Relaxed crystal structures

KCuCl2 (C2/m), relaxed in r2SCAN+rVV10:
{"group": "C2/m", "cell": {"a": 7.177, "b": 4.802, "c": 6.282, "beta": 99.45}, "sites": [["K", "2a", 0, 0, 0], ["Cu", "2d", 0.5, 0, 0.5], ["Cl", "4i", 0.6835, 0, 0.2685]]}

KCuI2 (C2/m), relaxed in r2SCAN+rVV10:
{"group": "C2/m", "cell": {"a": 7.865, "b": 5.145, "c": 7.445, "beta": 99.52}, "sites": [["K", "2a", 0, 0, 0], ["Cu", "2d", 0.5, 0, 0.5], ["I", "4i", 0.6923, 0, 0.2751]]}

KCu3Te2 (C2/m), relaxed in r2SCAN+rVV10:
{"group": "C2/m", "cell": {"a": 16.3, "b": 4.206, "c": 8.602, "beta": 111.17}, "sites": [["K", "4i", 0.3687, 0, 0.4568], ["Cu", "4i", 0.917, 0, 0.9063], ["Cu", "4i", 0.4149, 0, 0.0841], ["Cu", "4i", 0.8009, 0, 0.0245], ["Te", "4i", 0.2963, 0, 0.7973], ["Te", "4i", 0.9779, 0, 0.2544]]}

KNaCu2Te2 (P-3m1), relaxed in r2SCAN+rVV10:
{"group": "P-3m1", "cell": {"a": 4.401, "c": 9.109}, "sites": [["K", "1a", 0, 0, 0], ["Na", "1b", 0, 0, 0.5], ["Cu", "2d", "1/3", "2/3", 0.281], ["Te", "2d", "2/3", "1/3", 0.2706]]}

K2Cu4Te3 (P-62m), relaxed in r2SCAN+rVV10:
{"group": "P-62m", "cell": {"a": 7.623, "c": 5.125}, "sites": [["K", "2d", "1/3", "2/3", 0.5], ["Cu", "1a", 0, 0, 0], ["Cu", "3f", 0.3211, 0, 0], ["Te", "3f", 0.6558, 0, 0]]}

KNa2Cu3Te3 (P-6m2), relaxed in r2SCAN+rVV10:
{"group": "P-6m2", "cell": {"a": 4.39, "c": 13.374}, "sites": [["K", "1a", 0, 0, 0], ["Na", "2g", 0, 0, 0.3431], ["Cu", "2h", "1/3", "2/3", 0.1929], ["Te", "2i", "2/3", "1/3", 0.1865], ["Cu", "1f", "2/3", "1/3", 0.5], ["Te", "1d", "1/3", "2/3", 0.5]]}

KNa2Cu3Te3 (P-6m2), relaxed in r2SCAN:
{"group": "P-6m2", "cell": {"a": 4.404, "c": 13.621}, "sites": [["K", "1a", 0, 0, 0], ["Na", "2g", 0, 0, 0.3429], ["Cu", "2h", "1/3", "2/3", 0.192], ["Te", "2i", "2/3", "1/3", 0.1863], ["Cu", "1f", "2/3", "1/3", 0.5], ["Te", "1d", "1/3", "2/3", 0.5]]}

KLiCu2Te2 (P-3m1), relaxed in r2SCAN+rVV10:
{"group": "P-3m1", "cell": {"a": 4.369, "c": 8.246}, "sites": [["K", "1a", 0, 0, 0], ["Li", "1b", 0, 0, 0.5], ["Cu", "2d", "1/3", "2/3", 0.3751], ["Te", "2d", "2/3", "1/3", 0.2866]]}

KNa2Cu3Te3 (P4/nmm), relaxed in r2SCAN+rVV10:
{"group": "P4/nmm", "origin": 2, "cell": {"a": 4.406, "c": 21.809}, "sites": [["Cu", "2a", 0.75, 0.25, 0], ["Cu", "4f", 0.75, 0.25, 0.3183], ["Te", "2c", 0.25, 0.25, 0.0709], ["Te", "2c", 0.25, 0.25, 0.3886], ["Te", "2c", 0.25, 0.25, 0.7519], ["Na", "2c", 0.25, 0.25, 0.2157], ["Na", "2c", 0.25, 0.25, 0.8969], ["K", "2c", 0.25, 0.25, 0.558]]}

KNa2Cu3Te3 (P63/mmc), relaxed in r2SCAN+rVV10:
{"group": "P6_3/mmc", "cell": {"a": 4.393, "c": 26.626}, "sites": [["K", "2a", 0, 0, 0], ["Na", "4e", 0, 0, 0.1712], ["Cu", "4f", "1/3", "2/3", 0.0965], ["Te", "4f", "2/3", "1/3", 0.0927], ["Cu", "2d", "2/3", "1/3", 0.25], ["Te", "2c", "1/3", "2/3", 0.25]]}
